Relaxed structures from a DFT study of interstitial H near the interface of amorphous Al2O3 on amorphous InGaZnO4

They can include metastable forms and reference structures, such as a clean host or a free molecule. Learned potentials proposed many of the starting structures, and made any amorphous part.

A periodic cell (Al104Ga40HIn40O316Zn40, net moment 1 μB), relaxed in HSE06:
541
Lattice="11 11 0 -11 11 0 0 0 25.6374" pbc="T T T"
O -3.422 9.463 0.216
O 7.578 9.463 0.215
O 0.262 9.905 0.227
O 0.263 20.904 0.226
Ga -2.696 3.753 0.302
Ga -2.696 14.753 0.302
In 2.585 3.95 0.485
In 2.585 14.951 0.485
O -5.3 7.194 0.638
O 5.699 7.194 0.639
Zn -4.089 11.225 0.649
Zn 6.911 11.226 0.649
Zn -7.458 11.546 0.665
Zn 3.543 11.546 0.666
In -1.594 9.069 1.046
In -1.594 20.07 1.045
O -2.018 5.326 1.077
In -0.045 6.13 1.147
In -7.422 7.518 1.057
In 3.577 7.518 1.058
O 1.389 7.707 1.109
Ga -5.313 16.309 1.065
O -2.019 16.325 1.078
Ga 5.687 16.31 1.065
In -0.046 17.13 1.147
O 1.39 18.707 1.109
O -5.161 14.221 1.168
O 5.838 14.221 1.168
O 3.835 5.398 1.278
O 3.835 16.398 1.278
O -1.919 2.683 1.61
Zn -0.009 2.881 1.614
O -7.661 9.807 1.576
O 3.339 9.807 1.576
O -7.944 13.21 1.632
O 3.056 13.21 1.633
O -1.919 13.682 1.61
Zn -0.009 13.882 1.615
O 0.388 0.951 1.721
O 0.388 11.951 1.722
Zn -9.538 9.639 1.818
Zn 1.461 9.639 1.819
O 0.919 4.469 2.182
O 0.92 15.469 2.182
O -5.189 11.284 2.317
O 5.81 11.285 2.316
O -1.341 7.529 2.517
O -2.192 10.557 2.482
O 8.808 10.558 2.479
O -1.341 18.53 2.515
Ga -5.185 13.104 2.563
Ga 5.815 13.105 2.563
O -4.621 5.565 2.853
Zn -2.558 5.795 2.932
O -4.622 16.564 2.854
Zn -2.559 16.796 2.933
O -6.705 7.699 3.065
O 4.292 7.699 3.067
Ga -0.628 11.284 3.084
Ga 10.372 11.284 3.083
Ga -8.151 13.018 3.431
Ga 2.849 13.018 3.432
Zn -2.144 2.853 3.519
O 0.413 9.717 3.488
In -6.727 9.875 3.457
In 4.273 9.875 3.457
Zn -2.145 13.853 3.518
O 0.413 20.717 3.486
O 1.07 6.71 3.703
O 1.07 17.711 3.701
O -3.832 13.044 3.812
O 7.168 13.045 3.811
Ga -0.25 7.968 3.947
O -6.394 13.66 3.877
O 4.606 13.661 3.876
Ga -0.25 18.969 3.946
Ga 1.355 4.867 3.964
Zn -6 15.669 3.979
Zn 5.001 15.67 3.978
Ga 1.356 15.867 3.964
In -3.616 10.903 4.129
In 7.384 10.904 4.128
O -8.094 11.342 4.119
O 2.906 11.342 4.119
O -1.7 4.546 4.263
Zn 2.887 7.11 4.265
In -4.986 7.326 4.283
In 6.012 7.326 4.282
O -1.699 15.545 4.263
Zn 2.888 18.111 4.261
O 1.646 3.001 4.365
O -4.971 9.383 4.4
O 6.029 9.383 4.397
O 1.647 14.001 4.365
O -0.882 1.449 4.482
O -0.882 12.449 4.483
O 3.215 5.173 4.561
O 3.216 16.175 4.561
O -3.109 6.901 5.006
Zn -9.387 10.175 5.031
Zn 1.614 10.175 5.031
O -3.11 17.899 5.002
O -8.024 8.827 5.119
O 2.973 8.824 5.125
O -2.253 10.07 5.505
O 8.749 10.071 5.5
Ga -5.299 13.399 5.506
Ga 5.701 13.4 5.504
O -4.829 15.2 5.527
O 6.172 15.201 5.526
Zn 0.13 2.955 5.675
O -0.377 8.109 5.74
Zn 0.13 13.958 5.674
O -0.378 19.109 5.737
O 0.858 4.909 5.883
O -4.429 11.871 5.937
O 6.568 11.871 5.934
O 0.859 15.91 5.883
In -2.76 5.006 5.954
In -2.758 16.006 5.954
O -5.943 6.838 6.12
O 5.051 6.836 6.117
In 2.788 4.033 6.371
In 2.789 15.034 6.371
In -1.229 11.539 6.488
In 9.772 11.536 6.488
In -2.349 8.228 6.568
O -6.864 13.32 6.584
O 4.137 13.32 6.584
In -2.35 19.228 6.564
Zn 0.277 6.54 6.718
O -10.176 10.735 6.724
O 0.822 10.736 6.723
Zn 0.28 17.544 6.718
In -7.13 8.3 6.927
In 3.87 8.297 6.931
O -1.267 2.595 7.037
O -1.267 13.599 7.037
Zn -8.26 11.94 7.116
Zn 2.74 11.941 7.117
O 1.492 2.535 7.19
O 1.492 13.537 7.19
O -6.845 10.395 7.293
O 4.149 10.394 7.294
Zn -5.369 5.399 7.387
O -1.611 6.308 7.367
Zn -5.371 16.396 7.382
O -1.61 17.308 7.364
O 1.729 7.697 7.612
O 1.736 18.703 7.602
In -4.626 10.819 7.67
In 6.371 10.821 7.667
O -3.569 4.432 7.786
O -3.94 8.815 7.808
O 7.049 8.815 7.79
O -3.569 15.434 7.785
Ga 0.82 9.311 7.921
Ga 0.821 20.311 7.926
O 3.986 4.494 8
O 3.987 15.495 7.998
O -2.559 11.424 8.151
O 8.44 11.418 8.15
In -2.91 13.56 8.512
In 8.092 13.555 8.511
Ga -6.585 13.72 8.559
Ga 4.417 13.721 8.556
O -0.864 9.063 8.657
O -4.915 12.892 8.656
O 6.085 12.89 8.654
O -0.862 20.063 8.662
In 0.246 3.017 8.817
In 0.243 14.022 8.814
Zn -2.442 5.511 9.013
O -6.797 8.329 9.021
O 4.197 8.329 9.024
Zn -2.444 16.516 9.01
O -7.661 12.171 9.115
O 3.338 12.17 9.116
Ga -7.109 10.225 9.185
Ga 3.888 10.223 9.186
O -5.083 6.111 9.28
O 5.909 6.112 9.273
O -9.016 9.776 9.348
O 1.977 9.773 9.349
O -0.029 1.094 9.558
O -1.559 3.79 9.635
Zn 2.253 7.595 9.579
In -4.703 8.138 9.643
In 6.296 8.141 9.631
O -0.031 12.1 9.56
O -1.562 14.794 9.638
Zn 2.27 18.597 9.57
O -5.296 10.382 9.783
O 5.703 10.38 9.779
O 1.663 3.901 10.021
In -1.628 10.922 9.984
In 9.374 10.916 9.985
O 1.655 14.903 10.025
Zn -9.325 11.514 10.149
Zn 1.672 11.514 10.147
O -2.672 7.056 10.227
Ga -1.013 7.907 10.154
O -2.692 18.081 10.2
Ga -1.01 18.899 10.16
Ga 4.699 5.298 10.372
O 0.486 6.926 10.401
O -6.487 14.441 10.373
O 4.514 14.44 10.369
Ga 4.705 16.296 10.38
O 0.51 17.935 10.37
Zn -4.857 12.236 10.555
Zn 6.145 12.233 10.555
O -2.905 12.497 10.593
O 8.097 12.494 10.59
O 3.219 6.433 10.769
O 3.227 17.435 10.77
Ga 2.865 3.029 11.192
Ga 2.865 14.028 11.186
O -1.255 9.374 11.316
O -1.252 20.367 11.319
In 1.189 5.328 11.611
In 1.192 16.34 11.611
In -1.806 2.838 11.74
O -8.818 12.422 11.724
O 2.179 12.424 11.722
In -1.803 13.835 11.743
O -7.616 9.364 11.865
O 3.375 9.366 11.863
O -5.553 5.935 12.038
O 5.446 5.938 12.029
Zn -3.454 6.267 11.976
Ga -6.774 7.521 11.993
Ga 4.222 7.524 11.987
O -5.106 8.488 11.958
O 5.885 8.493 11.96
Zn -3.46 17.284 11.968
H -1.24 16.909 12.063
O -5.736 12.215 12.242
O 5.259 12.217 12.239
O -0.058 3.696 12.263
O -0.073 14.721 12.279
O -2.886 4.511 12.401
Zn -6.007 10.331 12.422
Zn 4.984 10.335 12.42
O -2.911 15.505 12.394
O 2.844 4.27 12.516
O 2.848 15.269 12.506
O -0.866 1.093 12.803
O -0.861 12.096 12.803
Ga 0.956 1.271 13.076
Ga -1.207 8.933 13.113
Ga 0.961 12.268 13.079
Ga -1.209 19.926 13.117
O -2.703 7.752 13.217
O -2.719 18.763 13.225
Zn 4.357 4.904 13.443
O 0.543 8.276 13.439
Ga -8.711 9.113 13.35
Ga 2.286 9.11 13.352
Zn 4.353 15.899 13.445
O 0.546 19.272 13.439
O 3.273 7.357 13.526
O 3.272 18.358 13.53
O 0.597 5.612 13.656
Ga -5.058 13.035 13.7
Ga 5.938 13.035 13.7
O 0.668 16.6 13.687
Ga -4.313 8.434 13.768
Ga 6.671 8.442 13.771
O -3.206 13.185 13.792
O 7.788 13.18 13.788
O 1.541 10.75 13.937
O -9.461 10.751 13.934
Al 0.058 3.996 14.048
O -5.125 14.836 14.029
O 5.874 14.837 14.029
Al -3.243 4.054 14.066
O -4.752 10.182 14.082
O 6.234 10.19 14.084
Al 0.071 15.002 14.066
Al -3.245 15.056 14.072
O 1.023 2.547 14.345
O 1.026 13.545 14.346
O -1.512 9.933 14.602
O 9.49 9.932 14.604
Al 0.651 6.978 14.665
Al 0.667 17.984 14.674
O -1.551 3.817 14.848
In -1.69 12.061 14.797
In 9.306 12.062 14.796
O -1.55 14.835 14.848
O -3.525 5.574 15.046
O -3.529 16.577 15.047
O -7.883 9.232 15.124
O 3.112 9.227 15.126
O -5.251 7.604 15.228
O 5.745 7.606 15.233
Al -7.344 7.509 15.342
Al 3.65 7.504 15.34
O 4.134 5.697 15.359
O -5.677 12.449 15.382
O 5.317 12.451 15.384
O 4.134 16.698 15.359
O -0.797 7.233 15.617
O -0.794 18.231 15.61
Al -9.046 10.437 15.675
Al 1.953 10.436 15.679
Al -4.811 10.929 15.68
Al 6.183 10.932 15.684
Al -5.163 5.682 15.83
O 1.98 6.772 15.757
Al -5.165 16.686 15.836
O 1.988 17.786 15.78
O 3.082 3.406 15.856
O 3.081 14.409 15.857
Al 1.413 2.53 16.096
O 0.676 4.269 16.133
Al 2.459 5.05 16.105
Al -2.361 6.489 16.067
Al -1.166 8.97 16.06
Al 1.414 13.53 16.099
O 0.675 15.268 16.134
Al 2.46 16.054 16.104
Al -2.357 17.488 16.063
Al -1.164 19.968 16.061
O -3.173 11.315 16.227
O 7.824 11.314 16.226
O -8.754 12.002 16.324
O 2.246 12.002 16.326
O -2.807 8.246 16.374
O 8.198 8.242 16.378
O 0.465 9.663 16.388
Al -6.395 13.759 16.424
Al 4.603 13.761 16.426
O 0.47 20.659 16.386
O -0.465 1.875 16.458
O -0.468 12.878 16.452
Al -1.164 3.577 16.667
Al -1.167 14.579 16.669
O 5.535 9.749 16.806
O -5.463 9.75 16.803
O -5.244 15.098 16.785
O 5.756 15.098 16.786
Al -4.486 8.214 16.936
Al 6.517 8.216 16.938
O -2.065 5.14 17.204
O -2.916 13.808 17.244
O 8.084 13.806 17.245
O -2.067 16.143 17.205
O -7.025 7.666 17.304
O 3.963 7.664 17.302
O -4.334 6.387 17.364
O -4.34 17.387 17.369
Al -3.707 4.317 17.625
Al -3.709 15.319 17.627
O -8.271 10.162 17.701
O 2.726 10.161 17.701
Al 4.19 9.31 17.85
Al -3.096 12.154 17.779
Al 7.904 12.152 17.779
O 2.529 5.216 17.874
Al -6.806 9.314 17.851
O -6.7 12.93 17.937
O 4.298 12.932 17.939
O 2.531 16.215 17.874
O 1.54 2.578 18.075
Al 0.982 9.582 18.099
O 1.538 13.578 18.076
Al 0.985 20.581 18.097
Al -8.364 12.056 18.154
Al 2.635 12.055 18.156
Al 2.735 6.88 18.343
Al 2.738 17.882 18.337
O -0.678 3.512 18.504
O -0.68 14.512 18.505
Al 1.148 4.31 18.628
O 1.376 7.948 18.576
O -0.807 9.093 18.579
Al 1.149 15.311 18.628
O 1.378 18.948 18.578
O -0.806 20.092 18.576
Al -0.109 1.792 18.651
O -4.268 8.49 18.718
O 6.734 8.491 18.719
O -4.508 11.537 18.652
O 6.49 11.537 18.652
Al -0.109 12.794 18.658
O -10.13 11.206 18.84
O 0.87 11.207 18.842
O -1.67 11.814 18.756
O 9.33 11.812 18.755
O 0.116 5.75 18.897
O 0.115 16.75 18.893
Al -3.795 6.78 19.148
Al -3.795 17.781 19.15
Al -1.541 5.048 19.213
Al -1.542 16.05 19.215
O -3.535 4.741 19.334
O -2.059 6.831 19.332
Al -0.307 7.438 19.284
O -3.535 15.741 19.336
O -2.059 17.832 19.336
Al -0.306 18.438 19.283
Al -5.879 12.508 19.476
Al 5.12 12.508 19.476
O 4.55 9.349 19.633
O -6.449 9.351 19.634
Al -1.517 10.306 19.66
Al 9.483 10.304 19.658
Al -4.619 9.967 19.793
Al 6.38 9.967 19.792
O -7.658 11.885 19.891
O 3.341 11.884 19.892
O 3.469 17.744 19.948
O 3.467 6.743 19.951
O 1.873 4.251 20.343
O 1.872 15.252 20.343
O -5.046 6.388 20.355
O 5.954 6.388 20.356
O 0.45 1.917 20.454
O -3.006 10.172 20.505
O 7.994 10.172 20.504
O 0.45 12.917 20.457
O -5.014 13.804 20.457
O 5.986 13.803 20.457
Al -6.15 7.766 20.737
Al 4.85 7.766 20.739
Al -10.031 11.201 20.725
Al 0.97 11.201 20.727
Al -4.846 15.624 20.79
Al 6.155 15.624 20.789
O -1.231 4.707 20.944
O -8.94 9.76 20.853
O 2.059 9.759 20.854
Al -7.248 10.467 20.946
Al 3.751 10.465 20.947
O -5.428 11.355 20.882
O 5.571 11.354 20.882
O -1.229 15.707 20.944
O 0.103 7.475 21.009
O 0.105 18.474 21.009
Al 2.95 5.476 21.055
O -0.562 10.38 21.092
Al 2.951 16.478 21.052
O -0.562 21.377 21.09
Al 1.301 3.006 21.472
O -4.798 8.786 21.453
O 6.201 8.787 21.453
Al 1.302 14.008 21.473
O 4.375 4.572 21.638
O 4.374 15.572 21.637
Al 0.059 5.779 21.807
Al 1.659 8.172 21.771
Al -4.401 12.664 21.814
Al 6.599 12.664 21.814
Al 0.06 16.779 21.808
Al 1.661 19.172 21.77
O -7.383 8.253 22
O 3.616 8.253 22.001
Al -3.409 9.62 22.131
Al 7.591 9.62 22.13
O 1.829 17.286 22.149
O 1.828 6.285 22.15
O -2.739 13.347 22.248
O 8.261 13.346 22.247
O -3.814 4.854 22.305
O -3.814 15.854 22.305
Al -2.129 4.2 22.39
Al -2.129 15.201 22.39
O -10.006 11.468 22.537
O 0.996 11.467 22.539
O -8.312 13.456 22.5
O 2.688 13.456 22.5
O 0.442 3.982 22.633
O 0.443 14.983 22.635
O -7.138 10.937 22.752
O 3.862 10.937 22.753
Al -0.396 10.24 22.874
Al -6.857 14.362 22.91
Al 4.144 14.364 22.91
Al -0.396 21.24 22.872
O -1.945 9.075 22.986
O 9.055 9.075 22.985
O -4.007 11.107 23.002
O 6.993 11.107 23.002
O -1.212 5.937 23.085
O -5.393 13.39 23.124
O 5.607 13.391 23.124
O -1.213 16.937 23.084
O 0.76 8.855 23.272
Al -8.537 11.853 23.303
Al 2.464 11.854 23.304
O 0.761 19.855 23.271
O -5.963 6.458 23.599
O 5.037 6.458 23.6
Al -6.85 7.921 23.625
Al 4.149 7.922 23.627
Al -4.42 5.76 23.709
Al -5.65 10.841 23.719
Al 5.349 10.841 23.72
Al -4.42 16.76 23.71
Al -1.717 7.461 23.753
Al -1.717 18.461 23.753
Al -2.303 12.724 23.863
Al 8.697 12.724 23.863
O -1.688 3.542 24.197
O -3.414 7.162 24.184
O -5.633 9.136 24.235
O 5.366 9.136 24.236
O -1.013 11.528 24.177
O 9.986 11.528 24.177
O -1.688 14.542 24.197
O -3.414 18.162 24.185
Al 0.099 3.924 24.323
Al 0.099 14.924 24.324
O -6.938 14.475 24.676
O 4.062 14.475 24.676
O 2.832 8.053 24.757
O 2.832 19.054 24.756
Al 1.042 8.393 25.004
O -8.862 11.53 24.96
O 2.138 11.53 24.961
Al -5.286 13.645 25.017
Al 5.714 13.645 25.017
Al 1.042 19.393 25.004
O -4.306 4.614 25.102
O -4.307 15.614 25.102
O 1 5.12 25.218
O -0.733 7.658 25.221
Al -4.443 8.218 25.18
Al 6.557 8.218 25.18
O -5.808 11.811 25.212
O 5.192 11.812 25.212
O -3.499 12.958 25.174
O 7.501 12.958 25.174
O 1 16.121 25.219
O -0.732 18.658 25.22
O 0.567 2.561 25.327
O 0.567 13.561 25.328
Al 0.43 0.736 25.489
Al 0.43 11.736 25.49
